Relaxed structures: Fm-3m Ca(110) on I-42m V3S(110)

4 cells of Ca(110) on 3 of V3S(110), with [1-12] along [1-1-1]; the film is strained by +3.4% and −0.3% in the plane and −0.2% along its normal. The learned potential PET-MAD placed the film on the substrate, for up to three pairs of terminations. DFT then relaxed up to 6 Å on each side of the interface, with the rest of the substrate held and the rest of the film rigid, and the same atoms of each slab alone.

The interface (Ca24S24V72), relaxed in r2SCAN+rVV10:
120
Lattice="-2.2606 6.6343 0 -11.303 -6.6343 0 0 0 35.84" pbc="T T F"
V -10.336 -0.004 6.578
V -5.815 -0.004 6.578
V -1.294 -0.004 6.578
S -11.242 -4.771 6.71
S -8.978 -1.87 6.706
S -4.457 -1.87 6.706
S -8.982 1.863 6.71
S -4.461 1.863 6.71
S -2.196 4.764 6.706
V -9.004 -4.208 6.878
V -11.262 -2.432 6.883
V -6.741 -2.432 6.883
V -6.744 2.426 6.878
V -2.222 2.426 6.878
V -4.48 4.202 6.883
V -12.384 -0.005 7.674
V -7.863 -0.005 7.674
V -3.341 -0.005 7.674
V -10.248 -4.049 8.928
V -12.509 -2.594 8.934
V -7.988 -2.594 8.934
V -10.183 -1.244 8.919
V -5.662 -1.244 8.919
V -10.184 1.239 8.918
V -5.662 1.239 8.918
V -1.141 1.239 8.918
V -7.987 2.585 8.928
V -3.466 2.585 8.928
V -5.728 4.04 8.934
V -3.401 5.39 8.919
V -12.337 -0.001 10.148
V -7.816 -0.001 10.148
V -3.295 -0.001 10.148
S -11.288 -4.737 10.866
S -9.026 -1.896 10.872
S -4.505 -1.896 10.872
S -9.027 1.897 10.866
S -4.506 1.897 10.866
S -2.244 4.738 10.872
V -9.042 -4.262 11.275
V -11.303 -2.373 11.275
V -6.782 -2.373 11.275
V -6.782 2.373 11.275
V -2.261 2.373 11.275
V -4.521 4.261 11.275
V -10.136 0 11.558
V -5.614 0 11.558
V -1.093 0 11.558
V -12.396 0 12.88
V -7.875 0 12.88
V -3.354 0 12.88
V -11.303 -4.256 13.181
V -9.028 -2.373 13.17
V -4.519 -2.374 13.186
V -9.031 2.376 13.176
V -4.523 2.378 13.189
V -2.25 4.258 13.186
S -9.017 -4.738 13.589
S -11.268 -1.884 13.594
S -6.765 -1.897 13.634
S -6.769 1.9 13.624
S -2.256 1.91 13.637
S -4.515 4.739 13.627
V -1.073 0.008 14.329
V -10.09 0.008 14.351
V -5.582 0.01 14.37
V -10.224 -5.405 15.481
V -7.929 -3.983 15.508
V -10.222 -2.616 15.534
V -12.491 -1.236 15.489
V -7.971 -1.207 15.539
V -5.693 -2.611 15.574
V -3.466 -1.229 15.566
V -7.964 1.238 15.553
V -3.458 1.235 15.566
V -5.711 2.617 15.579
V -1.176 2.609 15.595
V -3.463 4.031 15.559
V -1.097 0.008 16.761
V -10.104 0.005 16.876
V -5.616 0.019 16.892
S -9.04 -4.716 17.456
S -11.28 -1.911 17.541
S -6.785 -1.884 17.555
S -6.785 1.9 17.609
S -4.498 4.806 17.642
S -2.251 1.841 17.717
V -2.244 4.179 17.747
V -11.309 -4.212 17.817
V -9.035 -2.45 17.795
V -12.583 -0.003 17.779
V -4.495 2.523 17.809
V -4.517 -2.417 17.924
V -9.041 2.416 17.883
V -8.165 0.006 18.035
V -3.609 -0.004 18.002
Ca -1.076 -0.445 19.854
Ca -5.739 1.005 20.02
Ca -9.423 -4.826 20.14
Ca -7.168 -2.124 20.264
Ca -10.88 -1.589 20.32
Ca -2.457 2.569 20.581
Ca -3.784 -1.944 21.396
Ca -8.591 1.29 21.837
Ca -2.531 5.293 23.488
Ca -4.846 1.751 23.608
Ca -9.544 -4.558 23.679
Ca -7.059 -1.555 23.752
Ca -10.49 -1.368 25.584
Ca -3.708 -1.368 25.584
Ca -8.229 1.949 25.584
Ca -1.447 1.949 25.584
Ca -9.36 -4.691 27.517
Ca -7.099 -1.374 27.517
Ca -4.838 1.943 27.517
Ca -2.578 5.261 27.517
Ca -10.489 -1.374 29.386
Ca -3.707 -1.374 29.386
Ca -8.228 1.943 29.386
Ca -1.446 1.943 29.386

The strained slab of Fm-3m Ca(110) alone (Ca24), relaxed in r2SCAN+rVV10:
24
Lattice="-2.2606 6.6343 0 -11.303 -6.6343 0 0 0 23.04" pbc="T T F"
Ca -9.317 -4.629 6.675
Ca -7.054 -1.316 6.675
Ca -4.793 2 6.675
Ca -2.538 5.324 6.675
Ca -10.45 -1.316 8.574
Ca -3.667 -1.32 8.575
Ca -8.188 1.998 8.574
Ca -1.408 2.003 8.575
Ca -9.326 -4.64 10.502
Ca -7.064 -1.326 10.502
Ca -4.804 1.992 10.503
Ca -2.544 5.312 10.503
Ca -10.462 -1.332 12.492
Ca -3.681 -1.332 12.492
Ca -8.202 1.986 12.492
Ca -1.42 1.986 12.492
Ca -9.332 -4.654 14.424
Ca -7.072 -1.337 14.424
Ca -4.811 1.98 14.424
Ca -2.55 5.297 14.424
Ca -10.461 -1.337 16.294
Ca -3.68 -1.338 16.294
Ca -8.201 1.98 16.294
Ca -1.419 1.98 16.294
